Relaxed point defects in Ta4BTe8 (Pbam)

Each is one defect in a periodic cell, named by the atoms that it adds and removes. Nearby atoms may have rearranged, and its site needn't be the most stable one. Unless it was free, the lattice is the bulk crystal's, which may come from another functional.

One interstitial Cu atom (B6CuTa24Te48), relaxed in r2SCAN+rVV10 with the lattice free:
79
Lattice="0 0 10.8543 11.2475 0.0289 10.8543 0.0389 16.8728 21.7089" pbc="T T T"
Ta 1.816 1.2 3.622
Te 1.021 3.142 5.432
Ta 1.806 1.191 7.232
Te 7.767 0.094 9.04
Te 1.016 3.139 9.031
Te 4.287 2.778 10.644
Ta 1.811 1.195 10.838
Te 3.304 5.539 10.759
Te 7.784 0.147 12.667
Ta 10.409 1.202 12.66
Te 1.063 3.157 12.657
Cu 4.533 4.294 12.654
Te 8.978 2.917 14.482
Te 3.306 5.541 14.553
Te 4.287 2.784 14.669
Te 7.771 0.12 16.266
Ta 10.391 1.182 16.279
Te 6.667 5.233 16.288
Ta 4.803 7.236 16.297
Te 2.185 8.321 16.276
Te 4.256 2.869 18.091
Te 8.931 2.879 18.086
Te 3.326 5.52 18.088
Te 9.905 5.522 18.09
Ta 7.461 7.189 18.087
B 5.644 8.449 18.087
Ta 3.823 9.688 18.091
Te 1.349 11.296 18.118
Ta 10.386 1.177 19.891
Te 6.666 5.235 19.884
Ta 4.804 7.24 19.88
Te 2.186 8.318 19.901
Te 9.112 8.586 19.873
Ta 6.488 9.64 19.898
Te 4.608 11.638 19.899
Te 9.949 5.54 21.503
Te 8.973 2.911 21.688
Ta 7.487 7.198 21.658
B 5.65 8.424 21.704
Ta 3.838 9.682 21.706
Te 1.367 11.3 21.726
Te 2.31 13.929 21.708
Te 6.878 5.246 23.511
Ta 4.838 7.199 23.506
Te 2.221 8.271 23.507
Te 9.114 8.526 23.514
Ta 6.498 9.618 23.51
Te 4.617 11.618 23.514
Ta 0.867 15.643 23.515
B 5.648 8.419 25.32
Ta 3.834 9.672 25.314
Te 1.366 11.3 25.27
Te 7.95 11.326 25.317
Te 2.317 13.927 25.313
Te 6.998 13.968 25.313
Ta 7.484 7.194 25.367
Te 9.952 5.543 25.518
Ta 6.487 9.633 27.131
Te 4.593 11.624 27.125
Ta 0.859 15.627 27.123
Te 3.482 16.678 27.14
Te 9.113 8.576 27.153
Te 6.973 13.978 28.798
Te 7.924 11.354 28.932
Te 2.295 13.917 28.943
Te 3.475 16.672 30.741
Te 10.196 13.664 30.753
Ta 0.847 15.625 30.752
Te 7.941 11.343 32.571
Ta 9.443 15.617 32.574
B 11.266 16.861 32.559
Te 6.984 13.97 32.705
Te 10.241 13.671 34.373
Te 3.496 16.724 34.365
Ta 9.452 15.619 36.173
B 11.275 16.867 36.176
Te 10.233 13.66 37.974
Ta 9.44 15.605 39.781
B 11.265 16.848 39.792
